Relaxed structures from a DFT study of Re on Co's site in CoSi (P213)

They can include metastable forms and reference structures, such as a clean host or a free molecule. Learned potentials proposed many of the starting structures, and made any amorphous part.

A periodic cell (Co63ReSi64), relaxed in PBEsol:
128
Lattice="0 8.7707 8.7707 8.7707 0 8.7707 8.7707 8.7707 0" pbc="T T T"
Re 0.606 0.609 0.608
Co 5.024 5.025 0.639
Co 3.757 2.846 1.555
Co 8.116 7.188 1.607
Co 5.938 3.75 2.832
Co 1.553 3.76 2.845
Si 5.068 5.89 2.882
Co 5.919 8.13 2.851
Co 10.34 8.105 2.851
Si 9.454 10.295 2.929
Si 3.699 3.702 3.7
Co 2.83 5.941 3.748
Co 7.206 5.944 3.747
Si 8.074 8.096 3.709
Co 2.843 1.556 3.758
Co 7.196 10.341 3.771
Co 5.021 0.64 5.026
Co 0.637 5.027 5.023
Co 5.025 5.028 5.027
Co 9.407 5.032 5.022
Co 5.021 9.41 5.03
Co 9.403 9.417 5.038
Si 5.887 2.884 5.069
Si 5.888 7.269 5.08
Si 10.271 7.269 5.074
Si 10.279 11.654 5.078
Co 3.746 2.833 5.939
Co 8.127 2.852 5.921
Si 2.881 5.071 5.888
Si 7.265 5.082 5.889
Co 3.745 7.209 5.942
Co 8.129 7.224 5.941
Co 12.515 7.219 5.938
Si 7.26 9.46 5.901
Si 11.648 9.46 5.894
Co 8.13 11.606 5.943
Co 5.94 3.748 7.208
Co 10.337 3.772 7.197
Co 1.605 8.119 7.186
Co 5.939 8.132 7.223
Co 10.323 8.136 7.218
Co 14.687 8.127 7.205
Co 5.936 12.518 7.218
Co 10.325 12.515 7.215
Si 5.079 5.891 7.267
Si 9.457 5.902 7.262
Si 5.072 10.274 7.267
Si 9.456 10.28 7.268
Si 13.832 10.275 7.264
Si 9.465 14.658 7.261
Co 7.185 1.607 8.117
Si 8.092 3.711 8.075
Co 2.849 5.923 8.128
Co 7.221 5.942 8.13
Co 11.602 5.944 8.131
Si 3.708 8.077 8.094
Si 8.083 8.086 8.085
Si 12.464 8.084 8.085
Co 2.85 10.343 8.103
Co 7.217 10.326 8.134
Co 11.601 10.326 8.133
Si 8.083 12.467 8.082
Si 12.471 12.468 8.081
Co 7.203 14.691 8.126
Co 5.029 5.024 9.409
Co 9.413 5.039 9.405
Co 5.036 9.407 9.415
Co 9.408 9.411 9.409
Co 13.78 9.406 9.416
Co 9.414 13.783 9.404
Si 10.292 2.93 9.456
Si 5.899 7.263 9.459
Si 10.276 7.27 9.458
Si 14.654 7.262 9.467
Si 10.276 11.648 9.456
Si 5.893 11.651 9.459
Si 14.644 11.656 9.46
Si 10.312 15.958 9.489
Co 8.102 2.853 10.341
Si 7.266 5.076 10.273
Si 11.651 5.08 10.281
Co 3.769 7.199 10.339
Co 8.133 7.22 10.325
Co 12.512 7.216 10.327
Si 2.927 9.457 10.294
Si 7.266 9.46 10.278
Si 11.645 9.458 10.278
Si 15.955 9.49 10.314
Co 8.132 11.604 10.325
Co 12.514 11.6 10.327
Si 7.262 13.835 10.273
Si 11.663 13.83 10.279
Si 9.457 5.896 11.649
Co 5.941 8.133 11.604
Co 10.323 8.135 11.603
Si 9.455 10.28 11.646
Co 10.325 12.517 11.598
Co 14.709 12.518 11.607
Si 5.077 10.282 11.652
Si 13.826 10.281 11.664
Si 9.458 14.647 11.654
Si 13.853 14.656 11.652
Co 7.216 5.94 12.517
Si 8.08 8.087 12.465
Si 12.465 8.082 12.472
Co 7.213 10.328 12.514
Co 11.597 10.328 12.515
Si 8.079 12.474 12.467
Si 12.469 12.472 12.47
Si 16.848 12.477 12.478
Co 11.605 14.712 12.517
Si 12.476 16.851 12.476
Si 10.271 7.266 13.834
Co 9.403 9.417 13.781
Si 10.278 11.666 13.828
Co 13.794 13.797 13.796
Si 14.656 16.035 13.836
Si 14.653 11.654 13.854
Si 11.652 9.461 14.645
Co 8.124 7.206 14.689
Si 7.259 9.468 14.656
Co 12.515 11.609 14.71
Si 16.032 13.838 14.658
Si 11.651 13.856 14.655
Si 9.487 10.315 15.956
Si 13.834 14.659 16.033
Si 12.474 12.479 16.849
Si 16.793 16.796 16.795

A periodic cell (Co63ReSi64, net moment 2.5 μB), relaxed in r2SCAN:
128
Lattice="0 8.764 8.764 8.764 0 8.764 8.764 8.764 0" pbc="T T T"
Re 0.604 0.604 0.604
Co 5.021 5.021 0.639
Co 3.756 2.839 1.551
Co 8.113 7.173 1.612
Co 5.931 3.742 2.831
Co 1.551 3.756 2.839
Co 5.925 8.114 2.844
Si 5.06 5.882 2.875
Co 10.33 8.099 2.853
Si 9.446 10.292 2.923
Si 3.698 3.698 3.698
Co 2.831 5.931 3.742
Co 7.199 5.941 3.739
Si 8.07 8.09 3.715
Co 2.839 1.551 3.756
Co 7.191 10.334 3.766
Co 5.021 0.639 5.021
Co 0.639 5.021 5.021
Co 5.024 5.024 5.024
Co 9.398 5.023 5.019
Co 5.019 9.398 5.023
Co 9.399 9.408 5.032
Si 5.882 2.875 5.06
Si 5.887 7.259 5.078
Si 10.267 7.259 5.076
Si 10.273 11.642 5.072
Co 3.742 2.831 5.931
Co 8.114 2.844 5.925
Si 2.875 5.06 5.882
Si 7.259 5.078 5.887
Co 3.739 7.199 5.941
Co 8.124 7.217 5.938
Co 12.507 7.214 5.933
Si 11.64 9.449 5.891
Si 7.256 9.451 5.899
Co 8.125 11.595 5.938
Co 5.941 3.739 7.199
Co 10.334 3.766 7.191
Co 1.612 8.113 7.173
Co 5.938 8.124 7.217
Co 10.316 8.128 7.214
Co 14.678 8.122 7.198
Co 5.933 12.507 7.214
Co 10.318 12.501 7.211
Si 5.078 5.887 7.259
Si 9.451 5.899 7.256
Si 5.076 10.267 7.259
Si 9.449 10.271 7.261
Si 13.815 10.265 7.254
Si 9.453 14.638 7.251
Co 7.173 1.612 8.113
Si 8.09 3.715 8.07
Co 2.844 5.925 8.114
Co 7.217 5.938 8.124
Co 11.595 5.938 8.125
Si 3.715 8.07 8.09
Si 8.081 8.081 8.081
Si 12.456 8.078 8.081
Co 2.853 10.33 8.099
Co 7.214 10.316 8.128
Co 11.595 10.315 8.127
Si 8.081 12.456 8.078
Si 12.461 12.457 8.074
Co 7.198 14.678 8.122
Si 10.292 2.923 9.446
Co 5.023 5.019 9.398
Co 9.408 5.032 9.399
Si 10.271 7.261 9.449
Co 5.032 9.399 9.408
Co 9.403 9.403 9.403
Co 13.774 9.397 9.41
Si 5.891 11.64 9.449
Si 10.271 11.635 9.447
Co 9.41 13.774 9.397
Si 5.899 7.256 9.451
Si 14.638 7.251 9.453
Si 14.629 11.646 9.454
Si 10.313 15.945 9.485
Co 8.099 2.853 10.33
Si 7.259 5.076 10.267
Si 11.642 5.072 10.273
Co 3.766 7.191 10.334
Co 8.128 7.214 10.316
Co 12.501 7.211 10.318
Si 2.923 9.446 10.292
Si 7.261 9.449 10.271
Si 11.635 9.447 10.271
Si 15.945 9.485 10.313
Co 8.127 11.595 10.315
Co 12.503 11.591 10.32
Si 7.254 13.815 10.265
Si 11.653 13.817 10.272
Si 9.449 5.891 11.64
Co 5.938 8.125 11.595
Co 10.315 8.127 11.595
Si 5.072 10.273 11.642
Si 9.447 10.271 11.635
Co 10.32 12.503 11.591
Co 14.702 12.508 11.596
Si 9.454 14.629 11.646
Si 13.843 14.646 11.644
Si 13.817 10.272 11.653
Co 7.214 5.933 12.507
Si 8.078 8.081 12.456
Si 12.457 8.074 12.461
Co 7.211 10.318 12.501
Co 11.591 10.32 12.503
Si 8.074 12.461 12.457
Si 12.462 12.462 12.462
Si 16.84 12.468 12.473
Co 11.596 14.702 12.508
Si 12.473 16.84 12.468
Si 10.265 7.254 13.815
Co 9.397 9.41 13.774
Si 14.646 11.644 13.843
Si 10.272 11.653 13.817
Co 13.784 13.784 13.784
Si 14.647 16.019 13.823
Si 7.251 9.453 14.638
Si 11.646 9.454 14.629
Si 11.644 13.843 14.646
Si 16.019 13.823 14.647
Co 8.122 7.198 14.678
Co 12.508 11.596 14.702
Si 9.485 10.313 15.945
Si 13.823 14.647 16.019
Si 12.468 12.473 16.84
Si 16.78 16.78 16.78
